Relaxed structures from a DFT study of these cases:
- the reaction [C5H7O2]* + MoO2Cl2 → Cl* + [C5H7O2]MoO2Cl* at a full inhibitor layer of acetylacetone (enol) (bound by Hacac + OH* → C5H7O2* + H2O; 0.7 per nm²) on methylated amorphous SiO2 (a model of SiOCH), with 2.8 Si-CH3 and 1.4 OH per nm²
- the reaction O-H* + MoO2Cl2 → O-MoO2Cl* + HCl at a full inhibitor layer of acetylacetone (enol) (bound by Hacac + OH* → C5H7O2* + H2O; 0.7 per nm²) on methylated amorphous SiO2 (a model of SiOCH), with 2.8 Si-CH3 and 1.4 OH per nm²
- MoO2Cl2 adsorbed on a full inhibitor layer of acetylacetone (enol) (bound by Hacac + OH* → C5H7O2* + H2O; 0.7 per nm²) on methylated amorphous SiO2 (a model of SiOCH), with 2.8 Si-CH3 and 1.4 OH per nm²

They can include metastable forms and reference structures, such as a clean host or a free molecule. Learned potentials proposed many of the starting structures, and made any amorphous part.

A slab (C9Cl2H26MoO59Si29), relaxed in r2SCAN+rVV10 with the first 34 atoms held:
126
Lattice="12.0481 0 0 -0.1842 12.0409 0 0 0 27.5" pbc="T T F"
H 6.495 8.504 6
H 1.397 2.37 6.221
H 5.891 4.253 6.189
H 11.44 11.547 6.235
O 0.269 11.591 6.618
O 0.771 2.226 6.933
O 8.161 3.645 7.092
H 10.633 4.226 7.212
Si 6.606 3.958 7.436
Si 6.571 8.685 7.449
Si 0.771 0.764 7.654
O 7.192 10.182 7.743
H 2.94 4.14 7.884
Si 9.444 3.98 8.027
O 5.941 2.668 8.148
O 7.549 7.546 8.092
O 5.076 8.57 8.086
O 2.237 0.405 8.21
O 6.488 5.182 8.481
O 9.145 0.083 8.704
O 11.695 0.874 8.784
O 9.067 5.368 8.81
O 3.884 10.753 8.875
O 9.703 2.679 8.951
Si 7.654 6.183 8.968
Si 7.948 10.878 9
Si 3.326 0.06 9.347
Si 10.2 1.178 9.301
Si 4.285 9.267 9.312
O 8.806 9.659 9.647
O 2.968 8.441 9.835
O 6.863 11.426 10.101
O 5.329 9.28 10.562
O 2.308 11.819 10.685
Si 2.994 4.29 9.338
O 3.002 5.886 9.479
O 4.476 1.159 9.662
Si 5.365 2.515 9.67
O 4.364 3.733 9.991
O 1.773 3.606 10.168
O 7.31 6.469 10.517
Si 2.85 7.025 10.582
O 6.534 2.635 10.808
O 10.294 1.053 10.897
Si 9.212 9.493 11.21
O 1.41 6.806 11.299
O 10.699 10.024 11.457
O 11.721 3.177 11.618
O 4.135 7.036 11.586
Si 1.284 3.303 11.69
O 9.023 7.981 11.725
Si 7.09 11.47 11.714
O 9.042 3.136 11.874
Si 7.684 7.096 11.95
Si 4.973 8.403 11.919
Si 10.439 2.25 11.982
Si 7.57 2.429 12.047
Si 2.012 0.31 12.125
O 7.886 0.854 12.108
O 8.194 10.372 12.093
O 2.017 1.942 12.23
O 0.314 11.876 12.298
O 6.412 7.961 12.519
O 1.663 4.58 12.656
Si 11.455 10.632 12.747
O 5.853 11.233 12.731
Si 1.151 6.13 12.755
O 3.979 9.241 12.884
O 8.026 5.963 13.028
O 0.356 9.4 13.218
O 11.685 6.159 13.347
O 2.723 11.617 13.265
O 10.641 1.68 13.439
O 7.05 2.814 13.537
H 9.262 3.84 13.823
O 1.923 7.174 13.758
O 10.447 11.212 13.87
Si 3.361 10.29 13.956
Si 1.139 8.511 14.315
Si 5.972 11.252 14.393
Si 8.516 5.775 14.567
Si 10.306 0.6 14.676
O 9.194 4.295 14.672
H 6.98 9.091 14.68
H 8.254 10.306 14.688
O 6.266 0.733 14.891
Si 7.362 1.933 14.918
Si 11.302 6.527 14.922
O 2.275 9.508 14.902
O 8.812 1.216 14.952
O 9.708 6.83 14.967
C 7.244 10.093 15.025
O 4.527 10.748 14.951
H 2.32 1.199 15.326
O 0.026 7.932 15.34
H 6.234 5.507 15.412
O 11.721 1.198 15.489
H 6.856 7.144 15.647
C 7.111 6.084 15.705
H 11.493 4.233 15.79
H 0.935 5.17 16.034
C 11.89 5.21 16.065
H 7.234 10.104 16.118
C 0.522 0.485 16.18
O 9.796 11.573 16.165
C 1.866 1.099 16.316
C 7.051 2.847 16.48
H 6.099 3.379 16.459
Cl 4.151 7.473 16.598
H 1.755 2.112 16.712
H 7.847 3.544 16.728
H 7.352 5.855 16.743
H 9.903 8.981 16.843
C 10.699 10.921 16.784
C -0.004 11.317 16.753
H 2.521 0.51 16.952
H 11.597 5.434 17.093
H 6.991 2.095 17.271
H 0.739 10.753 17.296
C 10.241 9.737 17.559
O 3.334 10.398 17.825
O 1.457 8.483 18.089
Mo 3.113 8.761 18.11
H 11.032 9.314 18.172
H 9.379 10.015 18.168
Cl 3.892 8.287 20.168

A slab (C9Cl2H26MoO59Si29), relaxed in r2SCAN+rVV10 with the first 34 atoms held:
126
Lattice="12.0481 0 0 -0.1842 12.0409 0 0 0 27.5" pbc="T T F"
H 6.495 8.504 6
H 1.397 2.37 6.221
H 5.891 4.253 6.189
H 11.44 11.547 6.235
O 0.269 11.591 6.618
O 0.771 2.226 6.933
O 8.161 3.645 7.092
H 10.633 4.226 7.212
Si 6.606 3.958 7.436
Si 6.571 8.685 7.449
Si 0.771 0.764 7.654
O 7.192 10.182 7.743
H 2.94 4.14 7.884
Si 9.444 3.98 8.027
O 5.941 2.668 8.148
O 7.549 7.546 8.092
O 5.076 8.57 8.086
O 2.237 0.405 8.21
O 6.488 5.182 8.481
O 9.145 0.083 8.704
O 11.695 0.874 8.784
O 9.067 5.368 8.81
O 3.884 10.753 8.875
O 9.703 2.679 8.951
Si 7.654 6.183 8.968
Si 7.948 10.878 9
Si 3.326 0.06 9.347
Si 10.2 1.178 9.301
Si 4.285 9.267 9.312
O 8.806 9.659 9.647
O 2.968 8.441 9.835
O 6.863 11.426 10.101
O 5.329 9.28 10.562
O 2.308 11.819 10.685
Si 2.994 4.287 9.339
O 2.994 5.884 9.483
O 4.476 1.16 9.662
Si 5.366 2.515 9.671
O 4.366 3.734 9.992
O 1.775 3.596 10.167
O 7.309 6.469 10.516
Si 2.851 7.025 10.585
O 6.534 2.634 10.812
O 10.299 1.055 10.897
Si 9.215 9.492 11.208
O 1.415 6.809 11.312
O 10.702 10.023 11.454
O 11.719 3.182 11.62
O 4.14 7.035 11.585
Si 1.283 3.299 11.688
O 9.027 7.98 11.721
Si 7.091 11.469 11.715
O 9.043 3.133 11.885
Si 7.686 7.1 11.947
Si 4.976 8.403 11.919
Si 10.441 2.249 11.987
Si 2.018 0.303 12.129
O 7.891 0.852 12.105
Si 7.569 2.426 12.052
O 8.195 10.369 12.092
O 2.006 1.935 12.234
O 0.331 11.842 12.323
O 6.415 7.965 12.518
O 1.673 4.574 12.652
O 5.858 11.235 12.737
Si 1.163 6.125 12.766
Si 11.453 10.608 12.758
O 3.986 9.241 12.883
O 8.023 5.971 13.029
O 0.313 9.351 13.242
O 2.751 11.627 13.26
O 10.658 1.671 13.439
O 11.701 6.15 13.365
O 7.049 2.805 13.543
H 9.237 3.862 13.8
O 1.941 7.164 13.772
O 10.44 11.199 13.87
Si 3.367 10.291 13.953
Si 1.144 8.495 14.333
Si 5.976 11.251 14.4
Si 8.519 5.79 14.567
Si 10.316 0.59 14.674
O 9.183 4.303 14.658
H 6.987 9.09 14.679
H 8.259 10.307 14.691
O 6.272 0.73 14.904
O 8.821 1.202 14.942
Si 7.374 1.927 14.925
Si 11.305 6.506 14.939
O 2.267 9.52 14.878
O 9.715 6.843 14.961
C 7.249 10.091 15.028
O 4.53 10.746 14.955
H 2.314 1.244 15.307
Cl 3.615 4.532 15.435
H 6.26 5.481 15.381
O 0.064 7.888 15.382
O 11.739 1.173 15.485
H 6.823 7.139 15.648
H 11.41 4.194 15.739
C 7.109 6.086 15.704
H 0.857 5.075 16.093
C 11.817 5.149 16.068
H 7.237 10.098 16.12
C 0.542 0.445 16.155
O 9.807 11.568 16.174
C 1.888 1.056 16.296
C 7.098 2.838 16.493
H 6.158 3.389 16.493
H 7.91 3.518 16.735
H 7.339 5.85 16.743
C 0.015 11.271 16.715
H 1.783 2.03 16.782
H 9.904 8.959 16.833
C 10.711 10.895 16.768
H 2.566 0.426 16.867
Cl 4.228 7.963 16.902
H 11.481 5.341 17.09
H 0.762 10.689 17.233
H 7.034 2.085 17.283
Mo 3.831 5.788 17.292
C 10.25 9.715 17.546
O 2.409 5.66 18.172
H 11.04 9.287 18.158
H 9.395 9.997 18.162
O 5.042 5.148 18.262

A slab (C9H26O57Si29), relaxed in r2SCAN+rVV10 with the first 34 atoms held:
121
Lattice="12.0481 0 0 -0.1842 12.0409 0 0 0 25" pbc="T T F"
H 6.495 8.504 6
H 1.397 2.37 6.221
H 5.891 4.253 6.189
H 11.44 11.547 6.235
O 0.269 11.591 6.618
O 0.771 2.226 6.933
O 8.161 3.645 7.092
H 10.633 4.226 7.212
Si 6.606 3.958 7.436
Si 6.571 8.685 7.449
Si 0.771 0.764 7.654
O 7.192 10.182 7.744
H 2.94 4.14 7.884
Si 9.444 3.98 8.027
O 5.941 2.668 8.148
O 7.549 7.546 8.092
O 5.076 8.57 8.086
O 2.237 0.405 8.21
O 6.488 5.182 8.481
O 9.145 0.083 8.704
O 11.695 0.874 8.784
O 9.067 5.368 8.81
O 3.884 10.753 8.875
O 9.703 2.679 8.951
Si 7.654 6.183 8.968
Si 7.948 10.878 9.001
Si 3.326 0.06 9.347
Si 10.2 1.178 9.301
Si 4.285 9.267 9.312
O 8.806 9.659 9.647
O 2.968 8.441 9.835
O 6.863 11.426 10.101
O 5.329 9.28 10.562
O 2.308 11.819 10.685
Si 2.995 4.289 9.339
O 2.999 5.885 9.479
O 4.476 1.16 9.662
Si 5.366 2.514 9.671
O 4.367 3.734 9.992
O 1.776 3.6 10.169
O 7.311 6.467 10.518
Si 2.849 7.025 10.582
O 6.536 2.632 10.809
O 10.296 1.054 10.899
Si 9.214 9.491 11.209
O 1.409 6.805 11.3
O 10.701 10.021 11.458
O 11.72 3.177 11.617
O 4.137 7.034 11.584
Si 1.284 3.3 11.69
O 9.027 7.978 11.723
Si 7.091 11.471 11.714
O 9.043 3.136 11.878
Si 7.685 7.097 11.95
Si 4.974 8.401 11.918
Si 10.44 2.251 11.985
Si 7.572 2.427 12.049
Si 2.014 0.303 12.129
O 7.893 0.853 12.107
O 8.193 10.369 12.092
O 2.011 1.936 12.235
O 0.32 11.86 12.313
O 6.413 7.963 12.517
O 1.66 4.577 12.655
O 5.853 11.239 12.73
Si 1.149 6.128 12.755
Si 11.452 10.62 12.756
O 3.986 9.242 12.882
O 8.022 5.971 13.035
O 0.334 9.381 13.243
O 11.682 6.158 13.347
O 2.732 11.614 13.265
O 10.65 1.683 13.443
O 7.049 2.809 13.538
H 9.238 3.861 13.838
O 1.924 7.165 13.76
O 10.433 11.21 13.866
Si 3.366 10.284 13.958
Si 1.145 8.499 14.329
Si 5.975 11.253 14.392
Si 8.496 5.795 14.583
Si 10.308 0.599 14.674
O 9.158 4.306 14.693
H 6.995 9.096 14.665
H 8.261 10.319 14.667
O 6.274 0.732 14.898
Si 7.366 1.936 14.922
Si 11.298 6.517 14.924
O 2.285 9.498 14.895
O 8.82 1.222 14.961
O 9.706 6.837 14.975
C 7.255 10.097 15.013
O 4.531 10.75 14.952
H 2.294 1.251 15.289
H 6.204 5.547 15.41
O 0.042 7.907 15.363
O 11.74 1.165 15.486
H 11.481 4.203 15.732
C 7.084 6.115 15.715
H 6.828 7.176 15.675
H 0.911 5.137 16.046
C 11.866 5.173 16.048
C 0.541 0.419 16.139
H 7.253 10.106 16.105
O 9.798 11.573 16.174
C 1.897 1.01 16.278
H 6.114 3.412 16.446
C 7.049 2.853 16.484
H 7.86 3.527 16.745
C 0.006 11.241 16.686
H 2.583 0.34 16.791
H 1.817 1.953 16.826
H 7.318 5.868 16.751
H 9.871 8.957 16.807
C 10.7 10.883 16.751
H 11.542 5.359 17.075
H 0.754 10.642 17.183
H 6.954 2.101 17.272
C 10.234 9.701 17.524
H 11.027 9.257 18.121
H 9.39 9.985 18.155

A slab (C9H26O57Si29), relaxed in r2SCAN+rVV10 with the first 34 atoms held:
121
Lattice="12.0481 0 0 -0.1842 12.0409 0 0 0 25" pbc="T T F"
H 6.495 8.504 6
H 1.397 2.37 6.221
H 5.891 4.253 6.189
H 11.44 11.547 6.235
O 0.269 11.591 6.618
O 0.771 2.226 6.933
O 8.161 3.645 7.092
H 10.633 4.226 7.212
Si 6.606 3.958 7.436
Si 6.571 8.685 7.449
Si 0.771 0.764 7.654
O 7.192 10.182 7.744
H 2.94 4.14 7.884
Si 9.444 3.98 8.027
O 5.941 2.668 8.148
O 7.549 7.546 8.092
O 5.076 8.57 8.086
O 2.237 0.405 8.21
O 6.488 5.182 8.481
O 9.145 0.083 8.704
O 11.695 0.874 8.784
O 9.067 5.368 8.81
O 3.884 10.753 8.875
O 9.703 2.679 8.951
Si 7.654 6.183 8.968
Si 7.948 10.878 9.001
Si 3.326 0.06 9.347
Si 10.2 1.178 9.301
Si 4.285 9.267 9.312
O 8.806 9.659 9.647
O 2.968 8.441 9.835
O 6.863 11.426 10.101
O 5.329 9.28 10.562
O 2.308 11.819 10.685
Si 2.995 4.289 9.339
O 3 5.885 9.479
O 4.476 1.159 9.662
Si 5.365 2.514 9.67
O 4.366 3.733 9.992
O 1.777 3.602 10.17
O 7.312 6.466 10.518
Si 2.849 7.024 10.582
O 6.533 2.631 10.809
O 10.296 1.055 10.898
Si 9.213 9.493 11.21
O 1.408 6.803 11.299
O 10.699 10.023 11.46
O 11.72 3.179 11.616
O 4.135 7.036 11.585
Si 1.283 3.301 11.69
O 9.024 7.981 11.724
Si 7.091 11.472 11.714
O 9.042 3.138 11.875
Si 7.685 7.097 11.949
Si 4.974 8.401 11.918
Si 10.438 2.254 11.982
Si 7.571 2.429 12.048
Si 2.014 0.304 12.128
O 7.893 0.855 12.109
O 8.192 10.371 12.093
O 2.01 1.937 12.234
O 0.32 11.861 12.313
O 6.413 7.962 12.517
O 1.659 4.577 12.658
O 5.853 11.242 12.73
Si 1.148 6.129 12.755
Si 11.45 10.624 12.757
O 3.988 9.244 12.883
O 8.025 5.973 13.036
O 0.329 9.384 13.247
O 2.732 11.617 13.265
O 10.647 1.687 13.441
O 11.682 6.16 13.351
O 7.051 2.813 13.538
H 9.238 3.862 13.845
O 1.923 7.169 13.757
O 10.433 11.215 13.868
Si 3.366 10.286 13.957
Si 1.145 8.502 14.33
Si 5.974 11.256 14.391
Si 8.498 5.8 14.583
Si 10.307 0.605 14.673
O 9.161 4.312 14.697
H 7.008 9.102 14.655
H 8.263 10.335 14.678
O 6.274 0.734 14.898
Si 7.365 1.939 14.922
Si 11.299 6.519 14.927
O 2.283 9.502 14.893
O 8.82 1.229 14.962
O 9.707 6.841 14.978
C 7.256 10.103 15.013
O 4.531 10.754 14.952
H 2.308 1.217 15.281
H 6.23 5.489 15.442
O 0.045 7.908 15.366
O 11.736 1.176 15.486
H 6.771 7.159 15.607
C 7.081 6.117 15.708
H 11.454 4.212 15.762
H 0.909 5.122 16.024
C 0.539 0.434 16.141
C 11.866 5.178 16.053
H 7.244 10.102 16.105
O 9.799 11.58 16.174
C 1.894 1.026 16.274
C 7.04 2.853 16.482
H 6.07 3.351 16.462
H 7.812 3.579 16.719
C 0.008 11.257 16.693
H 2.57 0.38 16.829
H 1.81 1.996 16.771
H 7.33 5.943 16.755
H 9.898 8.96 16.804
C 10.702 10.894 16.754
H 11.573 5.387 17.084
H 0.757 10.662 17.191
H 7.01 2.105 17.278
C 10.239 9.71 17.525
H 11.028 9.279 18.136
H 9.38 9.985 18.14

A slab (C9Cl2H26MoO59Si29), relaxed in r2SCAN+rVV10 with the first 34 atoms held:
126
Lattice="12.0481 0 0 -0.1842 12.0409 0 0 0 27.5" pbc="T T F"
H 6.495 8.504 6
H 1.397 2.37 6.221
H 5.891 4.253 6.189
H 11.44 11.547 6.235
O 0.269 11.591 6.618
O 0.771 2.226 6.933
O 8.161 3.645 7.092
H 10.633 4.226 7.212
Si 6.606 3.958 7.436
Si 6.571 8.685 7.449
Si 0.771 0.764 7.654
O 7.192 10.182 7.743
H 2.94 4.14 7.884
Si 9.444 3.98 8.027
O 5.941 2.668 8.148
O 7.549 7.546 8.092
O 5.076 8.57 8.086
O 2.237 0.405 8.21
O 6.488 5.182 8.481
O 9.145 0.083 8.704
O 11.695 0.874 8.784
O 9.067 5.368 8.81
O 3.884 10.753 8.875
O 9.703 2.679 8.951
Si 7.654 6.183 8.968
Si 7.948 10.878 9
Si 3.326 0.06 9.347
Si 10.2 1.178 9.301
Si 4.285 9.267 9.312
O 8.806 9.659 9.647
O 2.968 8.441 9.835
O 6.863 11.426 10.101
O 5.329 9.28 10.562
O 2.308 11.819 10.685
Si 2.988 4.289 9.331
O 3.018 5.887 9.451
O 4.472 1.158 9.655
Si 5.352 2.515 9.663
O 4.349 3.729 9.989
O 1.759 3.624 10.162
O 7.342 6.415 10.546
Si 2.853 7.019 10.555
O 6.504 2.631 10.802
O 10.283 1.056 10.9
O 1.387 6.824 11.22
Si 9.194 9.489 11.222
O 10.672 10.029 11.514
O 11.691 3.186 11.584
O 4.123 7.025 11.578
O 9.003 3.168 11.734
Si 1.248 3.313 11.674
O 8.994 7.977 11.75
Si 7.083 11.49 11.706
Si 10.381 2.3 11.949
Si 4.962 8.397 11.908
Si 7.563 2.468 12.023
Si 7.675 7.062 11.983
Si 2 0.314 12.124
O 7.846 0.879 12.141
O 8.182 10.388 12.092
O 1.989 1.954 12.222
O 0.301 11.887 12.317
O 6.395 7.944 12.509
O 1.571 4.618 12.631
Si 1.077 6.175 12.666
O 5.82 11.199 12.671
Si 11.398 10.687 12.801
O 3.961 9.229 12.867
O 7.975 5.997 13.176
O 11.6 6.32 13.2
O 0.266 9.452 13.339
O 2.713 11.614 13.266
O 10.527 1.78 13.431
O 7.079 2.913 13.506
O 1.887 7.189 13.687
Si 3.363 10.283 13.946
O 10.388 11.336 13.888
Si 1.126 8.52 14.335
Si 5.973 11.254 14.324
H 7.272 9.229 14.512
Si 10.244 0.735 14.698
O 6.25 0.751 14.737
H 3.135 6.097 14.702
H 8.319 10.613 14.688
Si 8.273 6.235 14.763
Si 11.24 6.571 14.802
Si 7.269 2.001 14.873
O 9.688 7.039 14.884
O 2.298 9.479 14.89
O 4.553 10.726 14.922
H 6.214 7.606 15.035
C 7.343 10.22 14.95
O 8.767 1.395 15.066
H 2.204 1.587 15.221
H 11.186 4.159 15.357
H 0.754 4.829 15.375
Cl 3.683 5.147 15.395
O 0.075 7.849 15.372
O 11.677 1.361 15.457
O 8.591 4.847 15.636
C 11.767 5.031 15.667
C 6.862 7.003 15.665
H 7.282 10.14 16.037
C 0.516 0.664 16.111
H 6.244 6.206 16.084
C 1.848 1.312 16.216
H 6.413 3.927 16.232
O 9.805 11.722 16.201
C 6.574 2.861 16.351
H 5.597 2.406 16.529
H 7.215 7.618 16.494
H 2.577 0.669 16.705
C 0.034 11.486 16.689
H 1.744 2.244 16.779
H 11.762 5.121 16.752
C 10.743 11.078 16.78
H 10.08 9.089 16.872
H 0.808 10.929 17.195
H 7.155 2.672 17.256
Mo 8.918 4.774 17.485
C 10.336 9.89 17.575
O 9.87 6.104 17.887
H 9.437 10.119 18.149
Cl 9.954 2.878 18.171
H 11.128 9.532 18.228
O 7.499 4.996 18.357

A slab (C9ClH25MoO59Si29), relaxed in r2SCAN+rVV10 with the first 34 atoms held:
124
Lattice="12.0481 0 0 -0.1842 12.0409 0 0 0 27.5" pbc="T T F"
H 6.495 8.504 6
H 1.397 2.37 6.221
H 5.891 4.253 6.189
H 11.44 11.547 6.235
O 0.269 11.591 6.618
O 0.771 2.226 6.933
O 8.161 3.645 7.092
H 10.633 4.226 7.212
Si 6.606 3.958 7.436
Si 6.571 8.685 7.449
Si 0.771 0.764 7.654
O 7.192 10.182 7.743
H 2.94 4.14 7.884
Si 9.444 3.98 8.027
O 5.941 2.668 8.148
O 7.549 7.546 8.092
O 5.076 8.57 8.086
O 2.237 0.405 8.21
O 6.488 5.182 8.481
O 9.145 0.083 8.704
O 11.695 0.874 8.784
O 9.067 5.368 8.81
O 3.884 10.753 8.875
O 9.703 2.679 8.951
Si 7.654 6.183 8.968
Si 7.948 10.878 9
Si 3.326 0.06 9.347
Si 10.2 1.178 9.301
Si 4.285 9.267 9.312
O 8.806 9.659 9.647
O 2.968 8.441 9.835
O 6.863 11.426 10.101
O 5.329 9.28 10.562
O 2.308 11.819 10.685
Si 2.992 4.294 9.333
O 3.024 5.892 9.449
O 4.474 1.158 9.657
Si 5.356 2.516 9.666
O 4.355 3.731 9.99
O 1.766 3.634 10.172
O 7.335 6.42 10.541
Si 2.853 7.018 10.56
O 6.509 2.634 10.809
O 10.283 1.056 10.901
O 1.397 6.804 11.238
Si 9.197 9.489 11.22
O 10.678 10.025 11.494
O 11.698 3.186 11.587
O 4.129 7.026 11.576
Si 1.255 3.318 11.684
O 8.994 7.977 11.748
Si 7.085 11.487 11.706
O 9.014 3.16 11.76
Si 4.958 8.399 11.909
Si 10.396 2.292 11.959
Si 7.569 2.465 12.031
Si 7.671 7.067 11.974
Si 2.002 0.317 12.123
O 7.847 0.876 12.144
O 8.186 10.388 12.091
O 1.997 1.955 12.223
O 0.302 11.891 12.304
O 6.396 7.949 12.508
O 1.585 4.607 12.657
Si 1.096 6.171 12.699
O 5.821 11.202 12.672
Si 11.415 10.675 12.779
O 3.959 9.234 12.865
O 7.968 5.985 13.153
O 11.608 6.291 13.224
O 0.294 9.448 13.298
O 2.716 11.621 13.265
O 10.57 1.759 13.436
O 7.083 2.901 13.522
O 1.883 7.197 13.704
Si 3.356 10.284 13.946
O 10.401 11.304 13.873
Si 1.128 8.522 14.326
Si 5.968 11.249 14.325
H 7.288 9.237 14.447
O 6.246 0.748 14.749
Si 10.269 0.697 14.687
Si 8.256 6.232 14.738
H 8.312 10.617 14.721
Si 11.228 6.591 14.811
Si 7.3 1.969 14.87
O 9.664 7.04 14.87
O 2.287 9.496 14.894
C 7.334 10.203 14.94
O 4.549 10.726 14.922
O 8.788 1.348 15.031
H 6.232 7.678 14.993
H 2.254 1.406 15.263
O 0.042 7.893 15.356
O 11.703 1.285 15.471
H 11.202 4.198 15.476
H 0.755 4.914 15.485
O 8.541 4.851 15.631
C 6.794 6.97 15.593
C 11.757 5.097 15.752
H 6.111 6.151 15.84
H 7.251 10.065 16.019
C 0.516 0.554 16.128
O 9.786 11.672 16.183
C 1.863 1.165 16.254
H 6.395 3.83 16.274
C 6.714 2.802 16.413
H 7.075 7.461 16.528
C 0 11.381 16.693
H 2.56 0.511 16.772
H 1.767 2.11 16.797
H 5.853 2.245 16.787
H 11.717 5.232 16.832
H 9.989 9.027 16.831
C 10.699 11 16.767
H 7.471 2.724 17.199
H 0.755 10.803 17.204
Mo 8.785 4.864 17.497
C 10.255 9.814 17.545
O 9.697 6.239 17.838
O 9.71 3.537 17.964
H 9.355 10.058 18.111
H 11.03 9.429 18.203
Cl 6.977 5.105 18.854

A slab (C9H26O57Si29), relaxed in r2SCAN+rVV10 with the first 34 atoms held:
121
Lattice="12.0481 0 0 -0.1842 12.0409 0 0 0 25" pbc="T T F"
H 6.495 8.504 6
H 1.397 2.37 6.221
H 5.891 4.253 6.189
H 11.44 11.547 6.235
O 0.269 11.591 6.618
O 0.771 2.226 6.933
O 8.161 3.645 7.092
H 10.633 4.226 7.212
Si 6.606 3.958 7.436
Si 6.571 8.685 7.449
Si 0.771 0.764 7.654
O 7.192 10.182 7.744
H 2.94 4.14 7.884
Si 9.444 3.98 8.027
O 5.941 2.668 8.148
O 7.549 7.546 8.092
O 5.076 8.57 8.086
O 2.237 0.405 8.21
O 6.488 5.182 8.481
O 9.145 0.083 8.704
O 11.695 0.874 8.784
O 9.067 5.368 8.81
O 3.884 10.753 8.875
O 9.703 2.679 8.951
Si 7.654 6.183 8.968
Si 7.948 10.878 9.001
Si 3.326 0.06 9.347
Si 10.2 1.178 9.301
Si 4.285 9.267 9.312
O 8.806 9.659 9.647
O 2.968 8.441 9.835
O 6.863 11.426 10.101
O 5.329 9.28 10.562
O 2.308 11.819 10.685
Si 2.995 4.289 9.339
O 3.001 5.885 9.478
O 4.476 1.159 9.662
Si 5.365 2.514 9.67
O 4.366 3.733 9.992
O 1.776 3.603 10.17
O 7.312 6.466 10.518
Si 2.849 7.024 10.582
O 6.533 2.631 10.809
O 10.296 1.055 10.898
Si 9.212 9.493 11.21
O 1.409 6.802 11.298
O 10.698 10.024 11.461
O 11.72 3.179 11.617
O 4.135 7.036 11.585
Si 1.283 3.301 11.69
O 9.024 7.981 11.724
Si 7.091 11.473 11.714
O 9.042 3.139 11.873
Si 7.685 7.097 11.95
Si 4.974 8.402 11.918
Si 10.437 2.255 11.982
Si 7.571 2.429 12.047
Si 2.014 0.304 12.128
O 7.893 0.855 12.109
O 8.192 10.371 12.093
O 2.01 1.937 12.234
O 0.32 11.862 12.314
O 6.413 7.962 12.517
O 1.659 4.577 12.658
O 5.853 11.243 12.729
Si 1.149 6.129 12.755
Si 11.45 10.624 12.758
O 3.987 9.244 12.882
O 8.025 5.974 13.036
O 0.327 9.384 13.249
O 11.682 6.161 13.35
O 2.732 11.617 13.265
O 10.643 1.689 13.442
O 7.052 2.814 13.537
O 1.923 7.169 13.757
H 9.238 3.862 13.85
O 10.433 11.217 13.869
Si 3.366 10.286 13.958
Si 1.144 8.502 14.33
Si 5.973 11.258 14.391
Si 8.498 5.802 14.584
Si 10.306 0.606 14.675
O 9.158 4.313 14.701
H 7.007 9.105 14.657
H 8.263 10.337 14.675
O 6.272 0.737 14.896
Si 7.363 1.94 14.921
Si 11.299 6.519 14.926
O 2.283 9.502 14.893
O 8.818 1.228 14.965
O 9.707 6.843 14.976
C 7.257 10.106 15.013
O 4.53 10.754 14.952
H 2.318 1.195 15.28
H 6.218 5.524 15.426
O 0.046 7.906 15.367
O 11.732 1.182 15.487
H 6.8 7.176 15.639
H 11.487 4.203 15.727
C 7.083 6.124 15.712
C 11.862 5.173 16.049
C 0.538 0.445 16.144
H 0.907 5.146 16.06
H 7.247 10.107 16.105
O 9.801 11.58 16.174
C 1.891 1.042 16.274
H 6.084 3.386 16.444
C 7.037 2.858 16.479
H 1.801 2.03 16.733
H 7.827 3.56 16.729
C 0.011 11.267 16.696
H 7.324 5.915 16.754
H 9.889 8.968 16.804
C 10.707 10.898 16.755
H 2.56 0.416 16.859
H 11.525 5.354 17.073
H 0.762 10.675 17.196
H 6.972 2.111 17.274
C 10.248 9.71 17.524
H 11.045 9.269 18.118
H 9.403 9.986 18.156
